Relaxed structures from a DFT study of Yb in place of Li at the 180° domain wall on (11-20) in R3c LiNbO3

They can include metastable forms and reference structures, such as a clean host or a free molecule. Learned potentials proposed many of the starting structures, and made any amorphous part.

The defect with the wall at one place (Li43Nb44O132Yb, charge +2), relaxed in r2SCAN+rVV10:
220
Lattice="9.2254 2.9541 0 -9.2254 5.9081 0 4.6119 1.4767 28.1051" pbc="T T T"
O -1.556 2.236 0.307
O -6.174 5.204 0.307
O 3.072 4.886 0.353
O -1.542 7.835 0.351
O 3.156 2.034 0.638
O -1.452 4.981 0.636
Nb -2.814 3.521 1.333
Nb 4.111 3.514 1.271
Li 0.204 3.566 1.348
Li 7.061 3.562 1.317
Nb -7.414 6.454 1.319
Li -4.422 6.519 1.338
Nb -0.512 6.47 1.282
Li 2.46 6.523 1.322
O 5.48 4.978 1.967
O 0.861 7.925 1.964
O 5.467 2.264 2.211
O 0.857 5.222 2.21
O 0.879 1.921 2.27
O -3.736 4.885 2.27
O -1.419 3.389 2.829
O -6.033 6.342 2.835
O 3.187 3.743 2.932
O -1.432 6.688 2.933
O 7.791 3.495 3.166
O 3.182 6.454 3.17
Nb -0.521 2.025 3.825
Li 2.488 2.069 3.819
Nb -5.14 4.984 3.842
Li -2.127 5.02 3.832
Nb 1.784 4.982 3.85
Li 4.762 4.986 3.846
Li 0.154 7.937 3.845
Nb -2.836 7.943 3.853
O 0.88 3.483 4.505
O -3.735 6.439 4.509
O 0.877 0.766 4.735
O -3.731 3.727 4.734
O 5.512 3.395 4.828
O 0.903 6.347 4.829
O 3.208 4.868 5.388
O -1.405 7.824 5.384
O -1.425 2.248 5.477
O -6.039 5.199 5.488
O 3.184 2.004 5.709
O -1.427 4.96 5.709
Nb -2.826 3.497 6.377
Li 0.183 3.543 6.388
Nb 4.086 3.503 6.37
Li 7.073 3.505 6.373
Nb -7.447 6.458 6.378
Li -4.423 6.501 6.391
Nb -0.524 6.461 6.363
Li 2.46 6.457 6.372
O 5.487 4.973 7.047
O 0.874 7.929 7.05
O 5.491 2.264 7.284
O 0.879 5.216 7.283
O 0.887 1.911 7.385
O -3.724 4.861 7.386
O -1.427 3.4 7.949
O 3.16 3.741 8.007
O -6.042 6.358 7.95
O -1.453 6.694 8.001
O 7.785 3.496 8.251
O 3.173 6.45 8.253
Nb -0.499 2.032 8.889
Li 2.5 2.091 8.877
Nb -5.113 4.993 8.878
Li -2.104 5.042 8.869
Nb 1.798 4.993 8.943
Li 4.755 5.037 8.893
Nb -2.806 7.941 8.947
Li 0.146 7.994 8.9
O 0.852 3.506 9.579
O -3.76 6.455 9.58
O 5.377 3.405 9.863
O 9.977 3.717 9.91
O 0.763 6.362 9.861
O 5.364 6.664 9.909
O 3.078 4.835 10.508
O 7.701 5.152 10.549
O -1.532 7.788 10.501
O 3.091 8.108 10.543
O 2.982 2.098 10.829
O -1.63 5.048 10.829
Nb -2.598 3.548 11.397
Nb -7.196 6.501 11.411
Li 1.352 3.539 11.508
Li 8.292 3.503 11.489
Nb 4.329 3.593 11.47
Li -3.271 6.491 11.516
Nb -0.278 6.537 11.481
Li 3.667 6.463 11.491
O 5.265 5.077 12.155
O 0.651 8.032 12.151
O 0.682 1.894 12.406
O -3.931 4.835 12.409
O 5.236 2.22 12.473
O 0.637 5.167 12.46
O 2.939 3.703 13.028
O -1.679 6.662 13.017
O -1.693 3.345 13.14
O -6.296 6.294 13.131
O 7.57 3.605 13.367
O 2.954 6.549 13.364
Li 3.645 2.076 13.968
Li -1.001 5.022 13.96
Nb 2.045 5.051 14.004
Li 5.948 5.091 14.003
Nb 8.935 5.12 13.972
Nb -2.583 8.017 13.988
Li 1.328 8.027 14.003
Nb 4.334 8.045 13.992
O 0.607 3.636 14.709
O -4.011 6.585 14.693
O 5.253 3.422 14.939
O 0.608 6.337 14.89
O 9.825 3.752 15.024
O 5.203 6.677 15.051
O 7.519 5.199 15.632
O 2.906 8.144 15.595
O 2.901 4.861 15.689
O -1.741 7.794 15.665
O 2.938 2.175 15.885
O -1.73 5.1 15.911
Nb 11.233 3.621 16.445
Li 8.235 3.535 16.542
Nb -0.347 6.453 16.486
Nb 6.568 6.503 16.539
Li 1.34 3.63 16.581
Nb 4.35 3.599 16.56
Li 3.553 6.542 16.601
Li -3.329 6.569 16.576
O 0.538 8.076 17.11
O 5.196 5.129 17.29
O 9.832 4.878 17.547
O 5.176 7.855 17.513
O 5.202 2.265 17.575
O 0.598 5.258 17.58
O 2.9 3.705 18.16
O -1.672 6.729 18.178
O 2.789 9.272 18.218
O 7.48 6.402 18.252
O 7.578 3.617 18.491
O 2.795 6.614 18.549
Li 3.592 2.092 19.145
Nb 8.835 5.193 19.097
Nb 6.619 2.129 19.165
Nb 2.024 4.966 19.205
Li -1.032 5.147 19.212
Li 5.85 5.11 19.212
Nb 4.325 8.041 19.155
Yb 1.087 8.05 19.171
O 0.593 3.669 19.839
O -4.045 6.616 19.822
O 5.221 3.417 20.074
O 0.541 6.237 20.139
O 9.741 3.888 20.241
O 5.142 6.714 20.167
O 7.448 5.255 20.708
O 2.786 8.242 20.698
O 2.93 4.888 20.821
O -1.633 7.854 20.757
O 2.905 2.191 21.063
O -1.765 5.138 21.084
Nb 4.356 3.587 21.75
Li 8.223 3.659 21.701
Li 3.584 6.602 21.728
Li 1.304 3.602 21.771
Nb 11.232 3.703 21.842
Li -3.342 6.514 21.75
Nb 6.613 6.559 21.775
Nb -0.352 6.512 21.877
O 5.223 5.11 22.416
O 0.62 8.043 22.359
O 5.171 7.818 22.638
O 5.23 2.236 22.702
O 9.829 4.882 22.675
O 0.592 5.167 22.751
O 2.915 3.731 23.282
O -1.727 6.674 23.292
O 7.54 6.359 23.39
O 2.939 9.338 23.416
O 7.542 3.627 23.609
O 2.903 6.594 23.625
Li 3.666 2.154 24.312
Nb 6.62 2.174 24.336
Li 5.912 5.043 24.321
Li -0.962 5.069 24.333
Nb 2.052 5.073 24.309
Li 1.326 7.966 24.325
Nb 4.344 8.013 24.334
Nb 8.925 5.073 24.369
O 0.643 3.604 24.976
O -3.963 6.553 24.96
O 5.237 3.348 25.182
O 0.622 6.304 25.194
O 9.852 3.707 25.297
O 5.245 6.659 25.295
O 2.989 4.838 25.918
O 7.544 5.168 25.855
O -1.63 7.795 25.907
O 2.936 8.126 25.854
O 12.187 5.077 26.164
O 7.571 8.031 26.173
Li 1.369 3.52 26.837
Li 8.256 3.53 26.817
Li -3.231 6.474 26.826
Li 3.627 6.491 26.805
Nb 2.024 9.502 26.839
Nb 4.317 3.557 26.923
Nb -0.269 6.512 26.887
Nb 6.623 6.561 26.86
O 5.289 5.052 27.495
O 0.673 8.013 27.495
O 5.39 2.204 27.773
O 10.002 4.84 27.818
O 0.779 5.161 27.781
O 5.387 7.79 27.811

The defect with the wall at one place (Li43Nb44O132Yb, charge +2), relaxed in r2SCAN+rVV10:
220
Lattice="9.2254 2.9541 0 -9.2254 5.9081 0 4.6119 1.4767 28.1051" pbc="T T T"
O -1.58 2.283 0.292
O 3.022 4.919 0.331
O -6.195 5.237 0.284
O -1.593 7.87 0.327
O 3.129 2.07 0.613
O -1.484 5.02 0.612
Nb 4.096 3.57 1.181
Nb -0.53 6.525 1.195
Nb 1.777 0.579 1.264
Nb -2.83 3.524 1.254
Li 0.149 3.579 1.292
Li 7.057 3.608 1.274
Li -4.454 6.535 1.3
Li 2.433 6.567 1.272
O 5.458 4.996 1.939
O 0.848 7.948 1.935
O 0.863 1.951 2.244
O 5.43 2.283 2.193
O 0.817 5.224 2.191
O -3.737 4.899 2.257
O -1.44 3.416 2.812
O -6.047 6.364 2.8
O 3.192 3.773 2.924
O -1.43 6.733 2.915
O 7.77 3.524 3.147
O 3.154 6.467 3.151
Li 2.5 2.095 3.742
Nb -0.545 2.066 3.787
Nb -5.143 5.009 3.771
Li -2.146 5.042 3.751
Nb 1.79 4.952 3.756
Li 4.777 4.98 3.787
Nb -2.835 7.935 3.776
Li 0.171 7.952 3.787
O 0.892 3.482 4.494
O -3.715 6.441 4.477
O 0.891 0.782 4.675
O -3.754 3.696 4.723
O 5.522 3.395 4.835
O 0.901 6.32 4.808
O 3.206 4.872 5.416
O -5.984 5.233 5.449
O -1.407 7.836 5.378
O -1.401 2.257 5.473
O 3.23 2.018 5.695
O -1.439 4.943 5.669
Nb -0.508 6.45 6.229
Nb 1.846 0.664 6.27
Nb -2.851 3.518 6.344
Nb 4.157 3.568 6.323
Li 2.49 6.537 6.326
Li 0.159 3.487 6.365
Li 7.172 3.53 6.384
Li -4.397 6.456 6.36
O 0.962 7.903 6.894
O 5.529 4.943 7.074
O 5.549 2.216 7.297
O 0.893 5.194 7.332
O 0.902 1.859 7.364
O -3.701 4.853 7.36
O -1.4 3.412 7.944
O 3.246 3.67 8.036
O -6.054 6.297 7.963
O -1.289 6.708 8.002
O 7.93 3.457 8.333
O 3.147 6.455 8.275
Nb 1.89 4.879 8.882
Nb -5.119 4.988 8.949
Li -2.092 5.025 8.929
Nb -2.825 7.939 8.939
Li 2.53 1.97 8.996
Nb -0.525 2.151 8.988
Li 4.875 4.96 8.995
Yb 0.413 7.929 8.955
O 0.907 3.448 9.624
O -3.681 6.41 9.607
O 10.183 3.834 9.923
O 5.504 6.655 9.858
O 5.583 3.357 9.952
O 0.984 6.183 10.026
O 3.277 4.817 10.492
O -1.286 7.738 10.482
O 3.131 8.125 10.54
O 7.795 5.183 10.605
O -1.406 4.927 10.847
O 3.264 1.979 10.869
Li 7.141 3.469 11.512
Li 2.501 6.412 11.485
Li -4.384 6.512 11.533
Nb 6.369 6.484 11.534
Li 0.196 3.514 11.554
Nb 4.112 3.512 11.559
Nb -0.507 6.368 11.626
Nb 11.077 3.559 11.661
O 0.879 7.936 12.145
O 5.502 4.961 12.2
O 5.554 2.253 12.422
O 0.907 1.95 12.535
O -3.731 4.881 12.486
O 0.896 5.189 12.459
O -1.416 3.385 13.066
O -5.999 6.351 13.076
O 3.185 3.713 13.174
O -1.44 6.641 13.2
O 7.821 3.477 13.409
O 3.183 6.444 13.393
Li 2.461 2.049 14.116
Nb 6.381 2.058 14.118
Li -2.166 4.963 14.096
Li 4.81 5.027 14.105
Nb 8.672 4.997 14.092
Nb 4.104 7.898 14.119
Li 0.175 8.012 14.109
Nb 1.799 4.998 14.152
O -3.763 6.472 14.744
O 0.856 3.513 14.76
O 10.103 3.768 14.977
O 5.487 6.723 14.965
O 5.479 3.412 15.079
O 0.872 6.364 15.08
O 3.18 4.903 15.638
O -1.437 7.853 15.637
O 7.735 5.232 15.701
O 3.129 8.184 15.691
O -1.463 4.993 15.947
O 3.152 2.04 15.956
Nb 4.101 3.51 16.643
Li 0.129 3.596 16.62
Li 7.098 3.58 16.589
Li -4.496 6.55 16.61
Nb -0.526 6.477 16.622
Li 2.469 6.542 16.601
Nb 10.993 3.559 16.671
Nb 6.406 6.513 16.705
O 5.434 5.019 17.279
O 0.825 7.966 17.278
O 5.337 2.28 17.594
O 9.944 4.909 17.564
O 0.721 5.23 17.601
O 5.333 7.866 17.557
O 3.04 3.708 18.241
O 7.668 6.358 18.195
O -1.572 6.667 18.239
O 3.06 9.299 18.195
O 7.563 3.612 18.525
O 2.955 6.56 18.526
Li 3.651 2.071 19.21
Nb 6.623 2.123 19.17
Li -0.952 5.032 19.205
Li 5.905 5.027 19.235
Nb 2 5.079 19.159
Nb 8.924 5.073 19.22
Li 1.306 7.982 19.227
Nb 4.299 8.047 19.207
O 0.631 3.616 19.855
O -3.976 6.577 19.852
O 5.254 3.372 20.098
O 0.644 6.33 20.099
O 9.846 3.709 20.158
O 5.232 6.673 20.158
O 7.529 5.205 20.717
O 2.918 8.16 20.722
O 2.924 4.85 20.82
O -1.683 7.813 20.822
O 2.928 2.14 21.058
O -1.681 5.099 21.054
Li 1.348 3.607 21.733
Nb 4.327 3.611 21.737
Li 8.237 3.573 21.72
Nb 11.25 3.609 21.729
Li 3.623 6.524 21.707
Li -3.269 6.564 21.733
Nb -0.279 6.559 21.741
Nb 6.631 6.568 21.713
O 5.23 5.111 22.392
O 0.619 8.063 22.397
O 9.841 4.867 22.623
O 5.233 7.828 22.623
O 5.207 2.247 22.718
O 0.598 5.199 22.717
O 2.902 3.726 23.276
O -1.71 6.678 23.273
O 7.534 6.346 23.365
O 2.924 9.302 23.376
O 7.536 3.633 23.597
O 2.926 6.589 23.597
Li 3.65 2.136 24.26
Nb 6.634 2.132 24.25
Li -0.963 5.088 24.261
Nb 2.024 5.09 24.258
Li 5.927 5.051 24.276
Nb 8.935 5.097 24.266
Li 1.306 8.001 24.279
Nb 4.331 8.044 24.265
O 0.623 3.62 24.936
O -3.99 6.573 24.938
O 5.231 3.379 25.171
O 0.619 6.33 25.173
O 9.834 3.733 25.275
O 5.222 6.684 25.273
O 7.537 5.194 25.837
O 2.926 8.144 25.839
O 2.949 4.852 25.896
O -1.663 7.808 25.89
O 12.162 5.098 26.142
O 7.55 8.052 26.139
Li 1.355 3.557 26.782
Nb 4.312 3.601 26.831
Li 8.212 3.551 26.758
Nb 11.223 3.601 26.767
Li -3.262 6.508 26.789
Li 3.609 6.503 26.765
Nb -0.31 6.561 26.835
Nb 6.608 6.562 26.777
O 5.257 5.089 27.467
O 0.644 8.047 27.468
O 5.347 2.233 27.75
O 9.972 4.885 27.798
O 0.733 5.19 27.753
O 5.359 7.832 27.798

The defect with the wall at one place (Li43Nb44O132Yb, charge +2), relaxed in r2SCAN+rVV10:
220
Lattice="9.2254 2.9541 0 -9.2254 5.9081 0 4.6119 1.4767 28.1051" pbc="T T T"
O -1.585 2.274 0.303
O 3.031 4.909 0.342
O -6.198 5.226 0.303
O -1.581 7.862 0.343
O 3.124 2.055 0.624
O -1.489 5.01 0.625
Nb 4.081 3.549 1.225
Nb -0.526 6.501 1.222
Nb -2.833 3.514 1.279
Li 0.169 3.58 1.31
Li 7.037 3.592 1.285
Nb -7.444 6.467 1.28
Li -4.444 6.531 1.312
Li 2.428 6.543 1.288
O 5.452 4.99 1.954
O 0.84 7.945 1.956
O 5.429 2.275 2.202
O 0.817 5.23 2.204
O 0.853 1.94 2.264
O -3.76 4.893 2.265
O -1.449 3.412 2.825
O -6.06 6.366 2.825
O 3.169 3.767 2.922
O -1.444 6.724 2.923
O 7.759 3.522 3.153
O 3.149 6.474 3.155
Nb -0.539 2.054 3.778
Li 2.473 2.095 3.787
Nb -5.154 5.008 3.785
Li -2.14 5.049 3.785
Nb 1.767 4.983 3.808
Li 4.744 4.983 3.812
Nb -2.844 7.933 3.801
Li 0.133 7.933 3.813
O 0.871 3.487 4.491
O -3.743 6.444 4.493
O 0.849 0.762 4.72
O -3.761 3.722 4.724
O 5.505 3.397 4.824
O 0.892 6.351 4.827
O 3.196 4.877 5.381
O -1.418 7.834 5.382
O -1.427 2.266 5.472
O -6.043 5.221 5.472
O 3.166 2.016 5.699
O -1.441 4.971 5.694
Nb -2.827 3.487 6.322
Li 0.184 3.545 6.348
Nb 4.096 3.515 6.316
Li 7.069 3.514 6.346
Nb -7.455 6.448 6.326
Nb -0.527 6.475 6.323
Li 2.458 6.472 6.34
Li -4.427 6.502 6.351
O 5.49 4.978 7.035
O 0.873 7.93 7.039
O 5.481 2.261 7.28
O 0.875 5.205 7.277
O 0.879 1.916 7.366
O -3.724 4.862 7.377
O -1.435 3.419 7.947
O -6.052 6.363 7.944
O 3.18 3.747 8.001
O -1.453 6.697 7.991
O 7.778 3.51 8.25
O 3.176 6.448 8.247
Nb -0.499 2.058 8.837
Li 2.499 2.098 8.825
Nb -5.104 5.007 8.82
Li -2.126 5.034 8.846
Nb 1.825 4.959 8.896
Li 4.762 5.021 8.863
Nb -2.795 7.919 8.915
Li 0.159 7.99 8.88
O 0.858 3.501 9.582
O -3.766 6.449 9.572
O 0.763 6.339 9.824
O 5.393 3.413 9.866
O 10.002 3.737 9.864
O 5.378 6.649 9.9
O 3.081 4.83 10.531
O -1.55 7.778 10.485
O 3.112 8.11 10.527
O 7.715 5.161 10.552
O 3.003 2.117 10.808
O -1.664 5.044 10.829
Nb -7.194 6.502 11.317
Nb 4.342 3.57 11.442
Nb -0.349 6.409 11.371
Nb 6.56 6.42 11.386
Li 1.366 3.547 11.511
Li 8.289 3.465 11.471
Li -3.316 6.485 11.515
Li 3.547 6.468 11.529
O 0.63 8.038 11.993
O 5.282 5.075 12.192
O -3.965 4.83 12.421
O 0.688 1.859 12.457
O 5.248 2.226 12.473
O 0.652 5.226 12.479
O 2.952 3.684 13.048
O -1.616 6.714 13.045
O -1.679 3.402 13.14
O -6.366 6.264 13.122
O 7.639 3.579 13.383
O 2.845 6.579 13.447
Li 3.616 2.046 14.021
Nb 8.866 5.184 13.974
Nb -2.586 8.023 14.035
Nb 4.363 8.021 14.036
Nb 2.048 4.944 14.088
Li -1.002 5.114 14.087
Li 5.897 5.103 14.108
Yb 1.132 8.041 14.057
O 0.635 3.643 14.739
O -4.003 6.586 14.712
O 5.266 3.401 14.966
O 0.577 6.225 15.031
O 9.77 3.858 15.149
O 5.163 6.686 15.071
O 7.482 5.233 15.6
O -1.628 7.819 15.646
O 2.818 8.217 15.602
O 2.946 4.866 15.718
O 2.937 2.175 15.951
O -1.737 5.119 15.971
Nb 4.377 3.581 16.629
Li 8.241 3.633 16.582
Li -3.32 6.514 16.629
Nb 6.633 6.541 16.65
Li 3.601 6.582 16.617
Li 1.322 3.602 16.659
Nb 11.25 3.688 16.711
Nb -0.333 6.505 16.752
O 5.233 5.103 17.305
O 0.622 8.035 17.253
O 5.193 7.821 17.527
O 5.237 2.232 17.598
O 9.849 4.889 17.567
O 0.599 5.162 17.647
O 2.931 3.727 18.186
O -1.715 6.669 18.195
O 7.533 6.348 18.28
O 2.928 9.326 18.307
O 7.538 3.625 18.509
O 2.904 6.593 18.522
Li 3.65 2.126 19.209
Nb 6.632 2.149 19.215
Li -0.976 5.044 19.228
Nb 2.058 5.059 19.194
Li 5.933 5.063 19.2
Nb 8.945 5.064 19.24
Li 1.339 7.988 19.203
Nb 4.355 8.006 19.207
O -3.989 6.573 19.849
O 0.621 3.621 19.868
O 5.22 3.377 20.078
O 0.605 6.334 20.084
O 9.835 3.708 20.177
O 5.229 6.664 20.176
O 2.92 8.147 20.749
O 2.938 4.873 20.833
O 7.526 5.192 20.75
O -1.68 7.828 20.823
O 2.917 2.147 21.072
O -1.699 5.1 21.079
Li -3.269 6.519 21.749
Nb -0.258 6.532 21.748
Li 3.643 6.537 21.743
Nb 2.046 9.49 21.741
Li 1.345 3.568 21.756
Nb 4.338 3.58 21.766
Li 8.268 3.577 21.755
Nb 6.648 6.546 21.756
O 5.239 5.09 22.405
O 0.624 8.051 22.404
O 9.838 4.852 22.643
O 5.224 7.802 22.644
O 5.226 2.227 22.713
O 0.613 5.181 22.717
O 2.917 3.721 23.281
O -1.699 6.678 23.28
O 7.546 6.348 23.394
O 2.934 9.302 23.392
O 7.535 3.629 23.619
O 2.923 6.581 23.616
Li 3.652 2.124 24.29
Li 5.934 5.03 24.305
Li -0.959 5.082 24.285
Nb 2.031 5.078 24.282
Nb 8.953 5.073 24.291
Nb -2.576 8.027 24.278
Li 1.315 7.991 24.3
Nb 4.332 8.03 24.296
O 0.637 3.609 24.949
O -3.978 6.564 24.948
O 5.229 3.359 25.183
O 0.619 6.314 25.183
O 9.839 3.714 25.29
O 5.226 6.669 25.29
O 2.96 4.847 25.908
O 7.542 5.184 25.853
O -1.652 7.801 25.909
O 2.93 8.138 25.852
O 12.164 5.091 26.156
O 7.551 8.046 26.154
Li 1.351 3.535 26.808
Li 8.228 3.547 26.785
Nb 11.228 3.599 26.805
Li -3.263 6.49 26.808
Li 3.617 6.5 26.786
Nb 6.617 6.551 26.8
Nb 4.316 3.586 26.853
Nb -0.299 6.54 26.854
O 5.263 5.074 27.484
O 0.651 8.026 27.485
O 5.348 2.22 27.767
O 9.974 4.861 27.811
O 0.734 5.173 27.765
O 5.36 7.818 27.812

The defect with the wall at one place (Li43Nb44O132Yb, charge +2), relaxed in r2SCAN+rVV10:
220
Lattice="9.2254 2.9541 0 -9.2254 5.9081 0 4.6119 1.4767 28.1051" pbc="T T T"
O -1.578 2.268 0.297
O 3.032 4.909 0.345
O -6.19 5.221 0.297
O -1.581 7.862 0.345
O 3.127 2.055 0.623
O -1.487 5.009 0.623
Nb 4.083 3.549 1.224
Nb -0.529 6.503 1.225
Nb -2.831 3.52 1.289
Li 0.16 3.575 1.312
Li 7.043 3.594 1.287
Nb -7.445 6.476 1.29
Li -4.452 6.528 1.313
Li 2.429 6.549 1.287
O 5.456 4.987 1.951
O 0.844 7.941 1.95
O 5.424 2.274 2.204
O 0.812 5.229 2.205
O 0.854 1.939 2.255
O -3.758 4.892 2.256
O -1.444 3.412 2.817
O -6.056 6.367 2.816
O 3.169 3.773 2.927
O -1.443 6.728 2.928
O 7.754 3.519 3.156
O 3.143 6.473 3.155
Nb -0.551 2.053 3.798
Li 2.472 2.093 3.79
Nb -5.162 5.007 3.797
Li -2.141 5.047 3.788
Nb 1.762 4.984 3.803
Li 4.753 4.988 3.808
Nb -2.854 7.939 3.804
Li 0.138 7.942 3.804
O 0.868 3.491 4.488
O -3.746 6.445 4.492
O 0.849 0.766 4.71
O -3.764 3.723 4.713
O 5.493 3.395 4.834
O 0.882 6.35 4.835
O 3.181 4.894 5.397
O -1.432 7.848 5.397
O -1.432 2.277 5.462
O -6.049 5.23 5.46
O 3.163 2.031 5.704
O -1.446 4.985 5.701
Nb 1.748 0.574 6.341
Nb -2.864 3.532 6.344
Li 0.14 3.537 6.344
Nb 4.076 3.542 6.324
Li 7.062 3.561 6.34
Nb -0.533 6.497 6.317
Li 2.458 6.509 6.345
Li -4.472 6.487 6.355
O 5.496 4.974 7.034
O 0.881 7.929 7.04
O 0.87 1.934 7.348
O 5.478 2.246 7.29
O 0.865 5.188 7.286
O -3.736 4.874 7.362
O -1.43 3.417 7.929
O -6.045 6.367 7.921
O 3.208 3.741 8.032
O -1.42 6.694 8.021
O 7.778 3.51 8.252
O 3.17 6.448 8.262
Li 2.476 2.075 8.849
Nb -0.544 2.067 8.867
Nb -5.172 5.022 8.882
Li -2.159 5.014 8.872
Nb 1.788 4.96 8.884
Li 4.776 5.008 8.877
Nb -2.806 7.907 8.878
Li 0.193 7.964 8.916
O 0.879 3.483 9.6
O -3.732 6.435 9.574
O 10.099 3.757 9.785
O 5.46 6.669 9.839
O 5.513 3.389 9.937
O 0.876 6.312 9.911
O 3.192 4.868 10.527
O -1.435 7.817 10.481
O 3.18 8.205 10.55
O 7.77 5.229 10.563
O 3.187 2.031 10.801
O -1.483 4.96 10.792
Nb 1.843 0.706 11.388
Li 7.234 3.531 11.429
Nb 4.216 3.561 11.412
Nb -0.488 6.443 11.39
Li -4.388 6.514 11.417
Li 2.486 6.541 11.419
Nb 6.409 6.466 11.428
Li 0.174 3.557 11.461
O 0.853 7.963 11.953
O 5.475 4.987 12.18
O -3.881 4.866 12.424
O 0.73 1.876 12.461
O 5.375 2.225 12.47
O 0.744 5.233 12.488
O -1.527 3.431 13.075
O 3.11 3.653 13.099
O -6.282 6.262 13.122
O -1.421 6.738 13.11
O 7.658 3.565 13.395
O 2.868 6.56 13.459
Nb 2.046 4.893 14.022
Nb -2.607 8.007 14.023
Nb 4.344 8 14.045
Li 3.648 2.004 14.065
Li 5.822 5.04 14.147
Li -0.925 5.107 14.114
Nb 8.803 5.164 14.065
Yb 1.133 7.987 14.059
O 0.672 3.599 14.742
O -3.97 6.549 14.712
O 5.307 3.36 14.996
O 9.796 3.818 15.145
O 0.616 6.19 15.071
O 5.173 6.658 15.056
O 7.482 5.225 15.581
O 2.834 8.193 15.594
O 2.954 4.831 15.695
O -1.621 7.785 15.662
O 2.96 2.142 15.949
O -1.717 5.091 15.965
Nb 4.358 3.586 16.64
Li 8.224 3.591 16.599
Li -3.304 6.539 16.634
Li 3.554 6.545 16.6
Li 1.34 3.619 16.656
Nb 11.253 3.676 16.711
Nb 6.606 6.571 16.675
Nb -0.328 6.508 16.752
O 5.24 5.094 17.306
O 0.634 8.027 17.269
O 5.204 7.812 17.518
O 5.226 2.232 17.612
O 9.856 4.879 17.558
O 0.589 5.152 17.666
O 2.925 3.718 18.183
O -1.722 6.654 18.2
O 7.537 6.338 18.268
O 2.935 9.312 18.304
O 7.54 3.617 18.507
O 2.908 6.58 18.517
Li 3.655 2.12 19.207
Nb 6.631 2.139 19.214
Li -0.964 5.04 19.228
Li 5.938 5.042 19.209
Nb 8.953 5.048 19.241
Nb 2.05 5.056 19.197
Li 1.339 7.977 19.21
Nb 4.347 7.997 19.22
O 0.623 3.604 19.871
O -3.988 6.557 19.851
O 5.221 3.366 20.082
O 0.609 6.326 20.089
O 9.841 3.695 20.171
O 5.232 6.653 20.167
O 7.529 5.186 20.742
O 2.926 8.138 20.746
O 2.936 4.865 20.831
O -1.68 7.822 20.822
O 2.918 2.136 21.07
O -1.697 5.092 21.076
Li 3.642 6.524 21.75
Nb 2.047 9.485 21.75
Li 1.346 3.562 21.763
Nb 4.337 3.572 21.771
Li 8.264 3.568 21.758
Li -3.265 6.512 21.756
Nb -0.261 6.525 21.755
Nb 6.653 6.538 21.758
O 5.242 5.085 22.401
O 0.628 8.044 22.403
O 9.841 4.84 22.641
O 5.227 7.792 22.64
O 5.224 2.219 22.713
O 0.612 5.174 22.716
O 2.916 3.717 23.278
O -1.7 6.674 23.277
O 7.553 6.344 23.391
O 2.94 9.298 23.39
O 7.535 3.626 23.617
O 2.924 6.578 23.616
Li 3.655 2.125 24.294
Li 5.931 5.018 24.309
Li -0.956 5.083 24.289
Nb 2.031 5.077 24.29
Nb 8.954 5.065 24.295
Nb -2.576 8.025 24.285
Li 1.313 7.977 24.305
Nb 4.337 8.02 24.298
O 0.643 3.598 24.949
O -3.972 6.553 24.948
O 5.23 3.348 25.181
O 0.62 6.302 25.182
O 9.843 3.705 25.289
O 5.23 6.66 25.288
O 2.968 4.842 25.905
O 7.546 5.181 25.852
O -1.644 7.796 25.905
O 2.935 8.134 25.852
O 12.165 5.085 26.156
O 7.553 8.039 26.154
Li 1.358 3.529 26.813
Li 8.231 3.541 26.787
Li -3.256 6.484 26.813
Li 3.62 6.494 26.789
Nb 6.618 6.547 26.803
Nb 2.004 9.501 26.805
Nb 4.318 3.576 26.863
Nb -0.298 6.53 26.867
O 5.268 5.068 27.483
O 0.656 8.021 27.483
O 5.357 2.212 27.762
O 9.972 4.856 27.811
O 0.744 5.166 27.762
O 5.36 7.811 27.811
